Relaxed structures from a DFT study of Cl on Si's site in Si (Fd-3m)

They can include metastable forms and reference structures, such as a clean host or a free molecule. Learned potentials proposed many of the starting structures, and made any amorphous part.

A periodic cell (ClSi215, net moment 1 μB), relaxed in HSE06:
216
Lattice="16.3327 0 0 0 0 16.3327 0 -16.3327 0" pbc="T T T"
Si 0.681 -15.65 0.682
Si 11.562 -15.65 0.686
Si 6.129 -15.65 0.688
Si 3.399 -12.932 0.676
Si 8.846 -12.929 0.681
Si 14.289 -12.923 0.686
Si 0.681 -10.197 0.69
Si 6.124 -10.21 0.678
Si 11.567 -10.207 0.681
Si 3.404 -7.488 0.676
Si 8.848 -7.485 0.678
Si 14.289 -7.49 0.689
Si 0.681 -4.767 0.681
Si 6.127 -4.765 0.676
Si 11.572 -4.761 0.677
Si 3.406 -2.042 0.68
Si 8.837 -2.043 0.69
Si 14.289 -2.042 0.682
Si 4.762 -14.289 2.041
Si 10.205 -14.288 2.045
Si 15.651 -14.289 2.041
Si 2.042 -11.57 2.039
Si 7.485 -11.568 2.041
Si 12.927 -11.566 2.045
Si 4.764 -8.849 2.039
Si 10.208 -8.846 2.042
Si 15.651 -8.844 2.044
Si 2.044 -6.129 2.037
Si 7.488 -6.125 2.039
Si 12.929 -6.123 2.042
Si 4.768 -3.405 2.036
Si 10.21 -3.403 2.039
Si 15.652 -3.404 2.04
Si 2.044 -0.68 2.039
Si 7.485 -0.678 2.041
Si 12.928 -0.68 2.041
Si 3.403 -15.651 3.401
Si 14.289 -15.65 3.4
Si 8.839 -15.65 3.398
Si 0.679 -12.927 3.401
Si 6.124 -12.929 3.402
Si 11.57 -12.93 3.406
Si 3.404 -10.211 3.399
Si 8.848 -10.209 3.402
Si 14.289 -10.199 3.397
Si 0.684 -7.492 3.396
Si 6.128 -7.489 3.399
Si 11.569 -7.484 3.403
Si 3.41 -4.771 3.393
Si 8.851 -4.765 3.399
Si 14.291 -4.763 3.402
Si 0.684 -2.044 3.397
Si 6.135 -2.045 3.392
Si 11.567 -2.04 3.401
Si 15.651 -11.554 4.749
Si 15.651 -6.14 4.748
Si 2.05 -3.41 4.748
Si 4.786 -0.678 4.741
Si 10.195 -0.678 4.75
Si 2.04 -14.29 4.764
Si 7.486 -14.288 4.764
Si 12.932 -14.292 4.767
Si 4.763 -11.57 4.763
Si 10.209 -11.569 4.766
Si 2.044 -8.851 4.758
Si 7.488 -8.849 4.762
Si 12.929 -8.845 4.765
Si 4.768 -6.128 4.759
Si 10.21 -6.124 4.764
Si 7.491 -3.404 4.758
Si 12.929 -3.4 4.764
Si 15.654 -0.682 4.754
Si 0.678 -15.658 6.12
Si 6.127 -15.651 6.123
Si 11.557 -15.658 6.11
Si 3.401 -12.93 6.126
Si 8.851 -12.932 6.127
Si 14.297 -12.915 6.108
Si 0.681 -10.207 6.12
Si 6.127 -10.212 6.122
Si 11.572 -10.21 6.127
Si 3.41 -7.495 6.116
Si 8.851 -7.488 6.122
Si 14.291 -7.485 6.125
Si 0.695 -4.794 6.094
Si 6.136 -4.772 6.116
Si 11.569 -4.761 6.126
Si 3.446 -2.058 6.083
Si 8.847 -2.041 6.12
Si 14.296 -2.037 6.12
Si 15.648 -3.451 7.436
Si 2.104 -0.682 7.421
Si 4.764 -14.29 7.486
Si 10.214 -14.292 7.488
Si 15.658 -14.266 7.463
Si 2.041 -11.566 7.485
Si 7.487 -11.57 7.484
Si 12.932 -11.573 7.488
Si 4.768 -8.851 7.483
Si 10.21 -8.848 7.485
Si 15.652 -8.848 7.483
Si 2.05 -6.139 7.478
Si 7.491 -6.129 7.483
Si 12.929 -6.123 7.487
Si 4.782 -3.411 7.477
Si 10.206 -3.402 7.486
Si 7.488 -0.68 7.483
Si 12.906 -0.688 7.468
Si 14.101 -15.461 8.69
Si 0.875 -2.224 8.663
Si 3.409 -15.661 8.845
Si 8.845 -15.649 8.845
Si 0.676 -12.923 8.846
Si 6.126 -12.927 8.847
Si 3.406 -10.207 8.846
Si 8.837 -10.198 8.845
Si 14.289 -10.206 8.846
Si 0.684 -7.49 8.843
Si 6.135 -7.496 8.842
Si 11.567 -7.486 8.848
Si 3.445 -4.805 8.83
Si 8.847 -4.767 8.846
Si 6.131 -2.045 8.843
Si 11.561 -2.038 8.85
Si 11.546 -12.904 8.854
Si 14.296 -4.767 8.851
Cl 16.062 -0.953 9.934
Si 2.064 -14.264 10.192
Si 7.486 -14.289 10.207
Si 12.887 -14.25 10.231
Si 4.777 -11.555 10.208
Si 15.65 -11.563 10.209
Si 10.187 -11.548 10.209
Si 2.044 -8.848 10.207
Si 7.485 -8.846 10.209
Si 12.928 -8.846 10.208
Si 4.786 -6.146 10.21
Si 10.195 -6.137 10.209
Si 15.654 -6.133 10.205
Si 2.104 -3.467 10.205
Si 7.488 -3.405 10.208
Si 12.906 -3.419 10.199
Si 4.773 -0.683 10.205
Si 10.201 -0.679 10.209
Si 6.127 -15.651 11.569
Si 11.552 -15.648 11.572
Si 3.417 -12.916 11.562
Si 8.841 -12.924 11.57
Si 14.282 -12.913 11.572
Si 0.681 -10.206 11.57
Si 6.129 -10.2 11.57
Si 11.562 -10.201 11.57
Si 3.403 -7.487 11.569
Si 8.839 -7.49 11.571
Si 14.289 -7.487 11.57
Si 0.678 -4.768 11.562
Si 6.127 -4.764 11.569
Si 11.557 -4.777 11.562
Si 3.409 -2.042 11.56
Si 8.846 -2.043 11.571
Si 0.862 -15.438 11.783
Si 14.101 -2.197 11.759
Si 4.76 -14.294 12.926
Si 10.199 -14.286 12.935
Si 2.037 -11.574 12.927
Si 7.482 -11.567 12.932
Si 12.923 -11.558 12.935
Si 4.762 -8.847 12.932
Si 10.205 -8.842 12.932
Si 15.651 -8.846 12.931
Si 2.04 -6.124 12.93
Si 7.486 -6.123 12.932
Si 12.932 -6.12 12.928
Si 4.764 -3.402 12.93
Si 10.214 -3.399 12.928
Si 7.486 -0.68 12.931
Si 15.619 -14.249 12.971
Si 15.658 -3.425 12.954
Si 2.064 -0.696 12.956
Si 12.887 -0.657 12.97
Si 3.417 -15.658 14.304
Si 8.841 -15.651 14.297
Si 14.282 -15.649 14.308
Si 0.671 -12.908 14.313
Si 6.12 -12.931 14.289
Si 11.566 -12.928 14.293
Si 3.399 -10.212 14.288
Si 8.846 -10.207 14.291
Si 14.289 -10.202 14.297
Si 0.679 -7.486 14.293
Si 6.124 -7.485 14.291
Si 11.57 -7.481 14.29
Si 3.401 -4.762 14.29
Si 8.851 -4.761 14.288
Si 14.297 -4.779 14.306
Si 0.676 -2.042 14.297
Si 6.126 -2.041 14.293
Si 11.546 -2.033 14.316
Si 2.037 -14.293 15.646
Si 4.761 -11.57 15.65
Si 2.042 -8.849 15.65
Si 12.932 -3.399 15.648
Si 7.482 -14.288 15.654
Si 12.923 -14.285 15.662
Si 10.205 -11.567 15.654
Si 15.65 -11.548 15.672
Si 7.485 -8.846 15.652
Si 12.927 -8.842 15.654
Si 4.763 -6.124 15.65
Si 10.209 -6.122 15.651
Si 15.651 -6.138 15.666
Si 2.041 -3.403 15.654
Si 7.487 -3.403 15.65
Si 4.777 -0.68 15.665
Si 10.187 -0.678 15.673
Si 15.65 -0.679 15.657

A periodic cell (ClSi215, charge +1), relaxed in HSE06:
216
Lattice="16.3327 0 0 0 0 16.3327 0 -16.3327 0" pbc="T T T"
Si 6.126 -15.65 0.68
Si 11.592 -15.675 0.655
Si 0.705 -15.628 0.686
Si 3.417 -12.916 0.679
Si 8.858 -12.942 0.679
Si 14.293 -12.921 0.681
Si 0.683 -10.207 0.68
Si 6.125 -10.208 0.681
Si 11.567 -10.209 0.68
Si 3.391 -7.475 0.679
Si 8.832 -7.501 0.679
Si 14.289 -7.495 0.681
Si 6.124 -4.766 0.68
Si 11.544 -4.788 0.685
Si 0.657 -4.741 0.655
Si 3.411 -2.04 0.681
Si 8.838 -2.044 0.681
Cl 14.291 -2.043 1.191
Si 4.767 -14.286 2.04
Si 10.226 -14.31 2.049
Si 15.657 -14.279 2.036
Si 2.047 -11.566 2.04
Si 7.491 -11.575 2.04
Si 12.93 -11.566 2.042
Si 10.203 -8.85 2.04
Si 15.652 -8.85 2.042
Si 4.758 -8.841 2.04
Si 2.023 -6.106 2.049
Si 7.482 -6.13 2.04
Si 12.925 -6.137 2.036
Si 4.767 -3.403 2.042
Si 10.196 -3.408 2.036
Si 2.053 -0.676 2.036
Si 7.483 -0.68 2.042
Si 15.766 -3.517 2.261
Si 12.817 -0.568 2.26
Si 8.844 -15.656 3.404
Si 3.407 -15.646 3.404
Si 0.687 -12.926 3.404
Si 6.127 -12.929 3.402
Si 11.573 -12.928 3.404
Si 3.404 -10.206 3.402
Si 8.845 -10.21 3.402
Si 14.291 -10.208 3.404
Si 0.677 -7.488 3.404
Si 6.123 -7.488 3.402
Si 11.562 -7.491 3.404
Si 3.405 -4.76 3.404
Si 8.842 -4.77 3.404
Si 6.125 -2.042 3.404
Si 14.331 -15.603 3.465
Si 14.251 -4.813 3.465
Si 11.52 -2.081 3.465
Si 0.73 -2.002 3.465
Si 2.045 -14.288 4.765
Si 7.487 -14.288 4.763
Si 12.921 -14.267 4.794
Si 4.766 -11.567 4.762
Si 10.204 -11.57 4.763
Si 15.654 -11.567 4.763
Si 2.045 -8.846 4.763
Si 7.483 -8.85 4.762
Si 12.928 -8.849 4.763
Si 4.763 -6.128 4.763
Si 10.204 -6.129 4.765
Si 15.661 -6.15 4.794
Si 2.066 -3.412 4.794
Si 7.483 -3.405 4.763
Si 12.924 -3.409 4.809
Si 4.766 -0.678 4.763
Si 10.183 -0.672 4.794
Si 15.658 -0.674 4.809
Si 11.567 -15.65 6.137
Si 0.695 -15.638 6.146
Si 6.126 -15.65 6.123
Si 3.407 -12.926 6.124
Si 8.846 -12.929 6.125
Si 14.299 -12.916 6.139
Si 0.683 -10.207 6.123
Si 6.125 -10.208 6.126
Si 11.566 -10.209 6.123
Si 3.404 -7.487 6.125
Si 8.843 -7.49 6.124
Si 14.283 -7.5 6.139
Si 0.683 -4.766 6.138
Si 6.124 -4.766 6.123
Si 11.555 -4.778 6.146
Si 3.417 -2.034 6.139
Si 8.833 -2.049 6.139
Si 14.291 -2.042 6.152
Si 4.766 -14.288 7.484
Si 10.203 -14.286 7.491
Si 15.655 -14.283 7.497
Si 2.045 -11.566 7.484
Si 7.485 -11.569 7.487
Si 12.927 -11.564 7.488
Si 15.655 -8.852 7.488
Si 4.764 -8.848 7.487
Si 10.204 -8.85 7.484
Si 2.047 -6.13 7.491
Si 7.483 -6.128 7.484
Si 12.927 -6.134 7.497
Si 4.769 -3.406 7.488
Si 10.199 -3.405 7.497
Si 15.656 -3.407 7.499
Si 2.05 -0.678 7.497
Si 7.481 -0.678 7.488
Si 12.926 -0.676 7.499
Si 8.842 -15.65 8.846
Si 6.125 -12.929 8.848
Si 11.567 -12.926 8.846
Si 3.404 -10.208 8.848
Si 8.846 -10.209 8.848
Si 14.291 -10.208 8.84
Si 0.682 -7.49 8.846
Si 6.124 -7.487 8.848
Si 3.407 -4.766 8.846
Si 6.125 -2.042 8.84
Si 3.411 -15.646 8.851
Si 14.292 -15.647 8.851
Si 0.686 -12.922 8.851
Si 11.563 -7.494 8.851
Si 8.839 -4.77 8.851
Si 14.29 -4.769 8.851
Si 0.686 -2.041 8.851
Si 11.563 -2.043 8.851
Si 2.046 -14.287 10.209
Si 7.485 -14.29 10.21
Si 12.929 -14.283 10.204
Si 4.764 -11.569 10.209
Si 10.206 -11.569 10.21
Si 15.656 -11.555 10.2
Si 12.926 -8.861 10.2
Si 2.043 -8.848 10.21
Si 7.485 -8.847 10.209
Si 4.764 -6.126 10.21
Si 10.203 -6.129 10.209
Si 15.653 -6.133 10.204
Si 2.049 -3.404 10.204
Si 7.471 -3.407 10.2
Si 12.926 -3.406 10.204
Si 4.778 -0.677 10.2
Si 10.2 -0.68 10.204
Si 15.655 -0.677 10.205
Si 14.291 -12.91 11.549
Si 14.291 -7.506 11.549
Si 3.423 -2.042 11.549
Si 8.826 -2.042 11.549
Si 6.128 -15.65 11.572
Si 0.683 -15.65 11.565
Si 11.564 -15.647 11.557
Si 3.404 -12.928 11.573
Si 8.847 -12.93 11.569
Si 0.683 -10.205 11.572
Si 6.125 -10.208 11.569
Si 11.567 -10.211 11.572
Si 3.402 -7.486 11.569
Si 8.845 -7.488 11.573
Si 0.686 -4.769 11.557
Si 6.122 -4.766 11.572
Si 11.566 -4.766 11.565
Si 14.291 -2.042 11.555
Si 4.765 -14.29 12.932
Si 10.209 -14.292 12.928
Si 15.654 -14.266 12.901
Si 2.042 -11.568 12.932
Si 7.486 -11.57 12.928
Si 12.932 -11.57 12.93
Si 4.763 -8.846 12.928
Si 10.207 -8.849 12.932
Si 15.65 -8.846 12.93
Si 2.04 -6.124 12.928
Si 7.484 -6.126 12.932
Si 12.928 -6.15 12.901
Si 4.763 -3.401 12.93
Si 10.183 -3.405 12.901
Si 15.654 -3.405 12.906
Si 2.066 -0.678 12.901
Si 7.486 -0.683 12.93
Si 12.927 -0.678 12.906
Si 14.274 -15.618 14.239
Si 14.308 -4.798 14.239
Si 0.714 -2.059 14.239
Si 11.535 -2.025 14.239
Si 3.402 -15.653 14.291
Si 8.849 -15.652 14.29
Si 0.68 -12.931 14.291
Si 6.128 -12.929 14.291
Si 11.568 -12.933 14.29
Si 3.404 -10.205 14.292
Si 8.846 -10.211 14.291
Si 14.291 -10.208 14.291
Si 0.681 -7.484 14.29
Si 6.121 -7.487 14.291
Si 11.569 -7.486 14.291
Si 3.4 -4.764 14.29
Si 8.847 -4.763 14.291
Si 6.125 -2.042 14.291
Si 12.737 -3.596 15.427
Si 15.845 -0.488 15.427
Si 12.945 -14.286 15.649
Si 4.771 -11.562 15.649
Si 15.656 -11.566 15.65
Si 7.478 -8.855 15.649
Si 12.926 -8.851 15.649
Si 15.637 -6.131 15.649
Si 2.047 -3.388 15.649
Si 7.482 -3.407 15.649
Si 4.767 -0.677 15.65
Si 10.202 -0.696 15.649
Si 2.059 -14.273 15.652
Si 7.488 -14.293 15.652
Si 10.209 -11.572 15.652
Si 2.04 -8.845 15.652
Si 4.761 -6.123 15.652
Si 10.19 -6.143 15.652

A periodic cell (ClSi215, charge +2, net moment 1 μB), relaxed in HSE06:
216
Lattice="16.3327 0 0 0 0 16.3327 0 -16.3327 0" pbc="T T T"
Si 11.562 -15.65 0.687
Si 0.684 -15.648 0.69
Si 6.127 -15.65 0.682
Si 3.406 -12.927 0.683
Si 8.844 -12.927 0.68
Si 14.289 -12.923 0.687
Si 0.683 -10.205 0.682
Si 6.125 -10.207 0.681
Si 11.566 -10.205 0.68
Si 3.406 -7.489 0.68
Si 8.846 -7.487 0.681
Si 14.288 -7.488 0.682
Si 0.682 -4.77 0.687
Si 6.128 -4.767 0.68
Si 11.565 -4.767 0.683
Si 3.409 -2.044 0.687
Si 8.844 -2.044 0.682
Si 14.287 -2.045 0.69
Si 4.767 -14.289 2.041
Si 10.202 -14.287 2.043
Si 15.652 -14.286 2.041
Si 2.044 -11.566 2.041
Si 7.485 -11.567 2.042
Si 12.926 -11.563 2.043
Si 4.765 -8.848 2.042
Si 10.206 -8.846 2.042
Si 15.652 -8.847 2.039
Si 2.045 -6.131 2.042
Si 7.486 -6.126 2.042
Si 12.928 -6.128 2.041
Si 4.77 -3.407 2.043
Si 10.205 -3.405 2.041
Si 15.652 -3.408 2.041
Si 2.047 -0.681 2.041
Si 7.486 -0.681 2.039
Si 12.924 -0.68 2.041
Si 3.407 -15.652 3.398
Si 8.839 -15.648 3.399
Si 14.287 -15.648 3.393
Si 0.681 -12.925 3.398
Si 6.125 -12.928 3.402
Si 11.563 -12.924 3.399
Si 3.404 -10.208 3.402
Si 8.846 -10.207 3.402
Si 14.286 -10.2 3.399
Si 0.685 -7.494 3.398
Si 6.126 -7.487 3.402
Si 11.567 -7.486 3.402
Si 3.408 -4.77 3.399
Si 8.847 -4.766 3.402
Si 14.29 -4.769 3.398
Si 0.684 -2.046 3.393
Si 6.132 -2.046 3.398
Si 11.564 -2.042 3.398
Si 15.652 -0.681 4.74
Si 2.049 -14.283 4.752
Si 7.483 -14.289 4.763
Si 12.928 -14.289 4.753
Si 4.765 -11.568 4.762
Si 10.205 -11.567 4.765
Si 15.657 -11.556 4.751
Si 2.044 -8.85 4.763
Si 7.486 -8.847 4.763
Si 12.927 -8.844 4.763
Si 4.766 -6.127 4.765
Si 10.206 -6.126 4.762
Si 15.647 -6.138 4.75
Si 2.044 -3.405 4.753
Si 7.488 -3.405 4.763
Si 12.922 -3.411 4.752
Si 4.777 -0.676 4.75
Si 10.195 -0.685 4.751
Si 0.68 -15.653 6.092
Si 6.126 -15.652 6.123
Si 11.548 -15.637 6.101
Si 3.404 -12.929 6.122
Si 8.842 -12.926 6.122
Si 14.276 -12.91 6.101
Si 0.68 -10.206 6.123
Si 6.125 -10.208 6.122
Si 11.565 -10.203 6.122
Si 3.406 -7.491 6.122
Si 8.847 -7.486 6.122
Si 14.291 -7.487 6.123
Si 0.695 -4.785 6.101
Si 6.129 -4.767 6.122
Si 11.568 -4.765 6.122
Si 3.423 -2.056 6.101
Si 8.845 -2.042 6.123
Si 14.292 -2.041 6.092
Si 15.688 -14.256 7.444
Si 15.616 -3.438 7.444
Si 12.895 -0.717 7.444
Si 2.077 -0.645 7.444
Si 4.768 -14.286 7.481
Si 10.2 -14.29 7.485
Si 2.047 -11.565 7.481
Si 7.483 -11.567 7.485
Si 12.928 -11.561 7.485
Si 4.766 -8.85 7.485
Si 10.205 -8.844 7.485
Si 15.652 -8.847 7.483
Si 2.043 -6.133 7.485
Si 7.488 -6.127 7.485
Si 12.924 -6.129 7.481
Si 4.771 -3.404 7.485
Si 10.204 -3.408 7.481
Si 7.486 -0.681 7.483
Si 14.051 -15.412 8.605
Si 0.92 -2.282 8.604
Si 3.424 -15.659 8.849
Si 8.839 -15.648 8.844
Si 0.674 -12.908 8.849
Si 6.124 -12.929 8.847
Si 11.545 -12.906 8.834
Si 3.404 -10.208 8.847
Si 8.841 -10.202 8.843
Si 14.287 -10.2 8.844
Si 0.684 -7.494 8.844
Si 6.131 -7.492 8.843
Si 11.567 -7.486 8.847
Si 3.426 -4.788 8.835
Si 8.847 -4.765 8.847
Si 14.297 -4.785 8.849
Si 6.132 -2.046 8.844
Si 11.547 -2.035 8.849
Si 2.038 -14.294 10.176
Si 7.484 -14.287 10.208
Si 12.889 -14.25 10.242
Si 4.758 -11.574 10.206
Si 10.193 -11.555 10.213
Si 15.65 -11.551 10.209
Si 2.045 -8.848 10.208
Si 7.486 -8.847 10.21
Si 12.926 -8.846 10.208
Si 4.778 -6.139 10.213
Si 10.213 -6.119 10.206
Si 15.654 -6.143 10.209
Si 2.082 -3.443 10.241
Si 7.487 -3.407 10.208
Si 12.933 -3.4 10.176
Si 4.781 -0.683 10.209
Si 10.19 -0.678 10.209
Cl 15.649 -0.677 10.513
Si 11.543 -15.652 11.569
Si 6.131 -15.65 11.572
Si 3.396 -12.937 11.58
Si 8.841 -12.926 11.569
Si 14.29 -12.904 11.569
Si 0.683 -10.201 11.572
Si 6.121 -10.211 11.57
Si 11.564 -10.203 11.569
Si 3.407 -7.491 11.569
Si 8.85 -7.483 11.57
Si 14.289 -7.492 11.572
Si 0.681 -4.789 11.569
Si 6.13 -4.768 11.569
Si 11.576 -4.757 11.58
Si 3.428 -2.042 11.569
Si 8.84 -2.044 11.572
Si 0.8 -15.532 11.746
Si 14.17 -2.161 11.746
Si 4.768 -14.293 12.931
Si 10.198 -14.282 12.937
Si 2.039 -11.565 12.931
Si 7.483 -11.567 12.932
Si 12.921 -11.559 12.937
Si 4.766 -8.849 12.932
Si 10.205 -8.845 12.932
Si 15.652 -8.847 12.934
Si 2.05 -6.134 12.937
Si 7.488 -6.127 12.932
Si 12.932 -6.129 12.931
Si 4.773 -3.412 12.937
Si 10.203 -3.401 12.931
Si 7.486 -0.681 12.934
Si 15.612 -14.255 12.974
Si 15.692 -3.438 12.973
Si 2.077 -0.721 12.973
Si 12.894 -0.64 12.974
Si 8.843 -15.651 14.294
Si 3.419 -15.642 14.31
Si 14.287 -15.648 14.329
Si 0.691 -12.913 14.31
Si 6.124 -12.927 14.293
Si 11.565 -12.926 14.294
Si 3.406 -10.208 14.293
Si 8.844 -10.206 14.292
Si 14.29 -10.204 14.294
Si 0.682 -7.49 14.294
Si 6.127 -7.488 14.292
Si 11.566 -7.486 14.293
Si 3.407 -4.768 14.294
Si 8.847 -4.767 14.293
Si 14.28 -4.78 14.31
Si 11.552 -2.052 14.31
Si 0.684 -2.045 14.329
Si 6.129 -2.043 14.294
Si 2.042 -14.29 15.661
Si 7.484 -14.289 15.653
Si 12.918 -14.279 15.668
Si 4.764 -11.568 15.654
Si 10.204 -11.565 15.654
Si 15.646 -11.56 15.661
Si 2.044 -8.849 15.653
Si 7.486 -8.847 15.654
Si 12.927 -8.845 15.653
Si 4.768 -6.129 15.654
Si 10.207 -6.126 15.654
Si 15.658 -6.134 15.661
Si 2.054 -3.415 15.668
Si 7.487 -3.405 15.653
Si 12.929 -3.404 15.661
Si 4.772 -0.687 15.661
Si 10.199 -0.674 15.661
Si 15.652 -0.681 15.675

A periodic cell (ClSi215, charge +2, net moment 1 μB), relaxed in HSE06:
216
Lattice="16.3327 0 0 0 0 16.3327 0 -16.3327 0" pbc="T T T"
Si 11.572 -15.655 0.651
Si 0.721 -15.612 0.716
Si 6.126 -15.648 0.683
Si 3.417 -12.916 0.688
Si 8.852 -12.936 0.68
Si 14.293 -12.912 0.683
Si 0.685 -10.207 0.683
Si 6.125 -10.208 0.684
Si 11.565 -10.209 0.683
Si 3.397 -7.481 0.68
Si 8.833 -7.5 0.688
Si 14.289 -7.504 0.683
Si 0.678 -4.761 0.651
Si 6.124 -4.768 0.683
Si 11.528 -4.804 0.716
Si 3.421 -2.04 0.683
Si 8.829 -2.044 0.683
Cl 14.292 -2.041 0.987
Si 4.769 -14.287 2.044
Si 15.653 -14.265 2.043
Si 2.046 -11.564 2.044
Si 7.489 -11.572 2.045
Si 12.928 -11.563 2.046
Si 10.204 -8.852 2.044
Si 15.655 -8.853 2.046
Si 4.761 -8.844 2.045
Si 12.929 -6.151 2.043
Si 7.481 -6.129 2.044
Si 4.77 -3.405 2.046
Si 10.182 -3.404 2.043
Si 2.068 -0.68 2.043
Si 7.479 -0.678 2.046
Si 10.215 -14.298 2.055
Si 2.035 -6.118 2.055
Si 15.773 -3.523 2.221
Si 12.81 -0.56 2.221
Si 8.843 -15.654 3.406
Si 3.412 -15.643 3.412
Si 14.331 -15.617 3.448
Si 0.69 -12.921 3.412
Si 6.127 -12.928 3.407
Si 11.571 -12.926 3.406
Si 3.405 -10.206 3.407
Si 8.845 -10.21 3.407
Si 14.291 -10.208 3.408
Si 0.679 -7.49 3.405
Si 6.123 -7.488 3.407
Si 11.56 -7.495 3.412
Si 3.407 -4.762 3.406
Si 8.838 -4.773 3.412
Si 14.251 -4.799 3.448
Si 11.534 -2.082 3.448
Si 0.716 -2.001 3.448
Si 6.125 -2.042 3.408
Si 2.046 -14.287 4.769
Si 7.486 -14.288 4.767
Si 12.92 -14.274 4.784
Si 4.766 -11.567 4.766
Si 10.205 -11.569 4.767
Si 15.654 -11.565 4.768
Si 12.929 -8.851 4.768
Si 2.045 -8.847 4.767
Si 7.484 -8.849 4.766
Si 4.764 -6.128 4.767
Si 10.204 -6.129 4.769
Si 15.663 -6.142 4.784
Si 2.059 -3.413 4.784
Si 7.482 -3.404 4.768
Si 12.926 -3.407 4.803
Si 4.768 -0.679 4.768
Si 10.191 -0.67 4.784
Si 15.656 -0.677 4.803
Si 11.568 -15.651 6.135
Si 0.693 -15.64 6.142
Si 6.127 -15.65 6.127
Si 3.407 -12.926 6.128
Si 8.846 -12.929 6.128
Si 14.298 -12.921 6.136
Si 0.683 -10.206 6.127
Si 6.125 -10.208 6.129
Si 11.567 -10.21 6.127
Si 3.404 -7.487 6.128
Si 8.843 -7.49 6.128
Si 14.285 -7.495 6.135
Si 0.682 -4.765 6.135
Si 6.123 -4.766 6.127
Si 11.557 -4.776 6.142
Si 3.412 -2.035 6.136
Si 8.838 -2.048 6.135
Si 14.291 -2.042 6.149
Si 4.767 -14.288 7.487
Si 10.205 -14.288 7.49
Si 15.654 -14.285 7.494
Si 2.045 -11.566 7.487
Si 7.485 -11.569 7.489
Si 12.927 -11.567 7.489
Si 10.205 -8.85 7.487
Si 4.764 -8.848 7.489
Si 15.655 -8.85 7.489
Si 2.045 -6.128 7.49
Si 7.483 -6.128 7.487
Si 12.928 -6.132 7.494
Si 4.766 -3.406 7.489
Si 10.201 -3.405 7.494
Si 15.656 -3.407 7.497
Si 2.048 -0.679 7.494
Si 7.483 -0.678 7.489
Si 12.926 -0.677 7.497
Si 8.844 -15.65 8.848
Si 3.409 -15.648 8.85
Si 14.291 -15.647 8.849
Si 0.685 -12.924 8.85
Si 6.125 -12.929 8.849
Si 11.567 -12.927 8.848
Si 3.404 -10.208 8.849
Si 8.845 -10.209 8.849
Si 14.291 -10.208 8.846
Si 0.683 -7.489 8.848
Si 6.124 -7.488 8.849
Si 11.565 -7.492 8.85
Si 3.406 -4.766 8.848
Si 8.841 -4.768 8.85
Si 14.291 -4.769 8.849
Si 0.686 -2.042 8.849
Si 6.125 -2.042 8.846
Si 11.564 -2.042 8.849
Si 2.048 -14.285 10.206
Si 7.486 -14.289 10.209
Si 12.93 -14.287 10.205
Si 4.765 -11.568 10.209
Si 10.206 -11.569 10.209
Si 15.657 -11.562 10.206
Si 12.926 -8.855 10.206
Si 2.044 -8.847 10.209
Si 7.485 -8.848 10.209
Si 4.764 -6.127 10.209
Si 10.202 -6.131 10.206
Si 15.653 -6.13 10.205
Si 2.046 -3.403 10.205
Si 7.478 -3.407 10.206
Si 12.926 -3.407 10.2
Si 4.771 -0.676 10.206
Si 10.203 -0.68 10.205
Si 15.656 -0.677 10.2
Si 14.291 -2.042 11.548
Si 0.683 -15.65 11.56
Si 6.128 -15.65 11.57
Si 11.561 -15.644 11.559
Si 3.405 -12.928 11.572
Si 8.846 -12.929 11.569
Si 14.287 -12.917 11.558
Si 0.683 -10.205 11.57
Si 6.125 -10.208 11.57
Si 11.567 -10.211 11.57
Si 3.404 -7.487 11.569
Si 8.845 -7.488 11.572
Si 14.296 -7.499 11.558
Si 0.689 -4.772 11.559
Si 6.122 -4.766 11.57
Si 11.567 -4.766 11.56
Si 3.416 -2.046 11.558
Si 8.834 -2.037 11.558
Si 4.769 -14.288 12.93
Si 10.207 -14.29 12.93
Si 15.667 -14.271 12.908
Si 2.045 -11.564 12.93
Si 7.486 -11.569 12.929
Si 12.93 -11.568 12.931
Si 10.204 -8.852 12.93
Si 4.764 -8.847 12.929
Si 15.652 -8.849 12.931
Si 2.043 -6.126 12.93
Si 7.481 -6.129 12.93
Si 12.915 -6.146 12.908
Si 4.765 -3.403 12.931
Si 10.187 -3.418 12.908
Si 15.651 -3.402 12.899
Si 2.062 -0.666 12.908
Si 7.484 -0.681 12.931
Si 12.931 -0.682 12.899
Si 3.411 -15.651 14.292
Si 8.843 -15.647 14.288
Si 14.255 -15.617 14.251
Si 0.682 -12.922 14.292
Si 6.128 -12.928 14.293
Si 11.564 -12.926 14.288
Si 3.405 -10.205 14.293
Si 8.844 -10.211 14.293
Si 14.291 -10.208 14.29
Si 0.686 -7.49 14.288
Si 6.122 -7.488 14.293
Si 11.568 -7.494 14.292
Si 3.407 -4.769 14.288
Si 8.839 -4.765 14.292
Si 14.327 -4.8 14.251
Si 0.716 -2.078 14.251
Si 6.125 -2.042 14.29
Si 11.533 -2.006 14.251
Si 12.69 -3.643 15.412
Si 15.892 -0.441 15.412
Si 2.065 -14.268 15.642
Si 10.184 -6.149 15.642
Si 7.486 -14.29 15.654
Si 12.936 -14.27 15.656
Si 4.77 -11.563 15.65
Si 10.207 -11.569 15.654
Si 15.656 -11.561 15.651
Si 7.48 -8.853 15.65
Si 12.926 -8.855 15.651
Si 2.043 -8.847 15.654
Si 4.764 -6.126 15.654
Si 15.646 -6.146 15.656
Si 2.063 -3.397 15.656
Si 7.478 -3.407 15.651
Si 4.772 -0.677 15.651
Si 10.187 -0.687 15.656
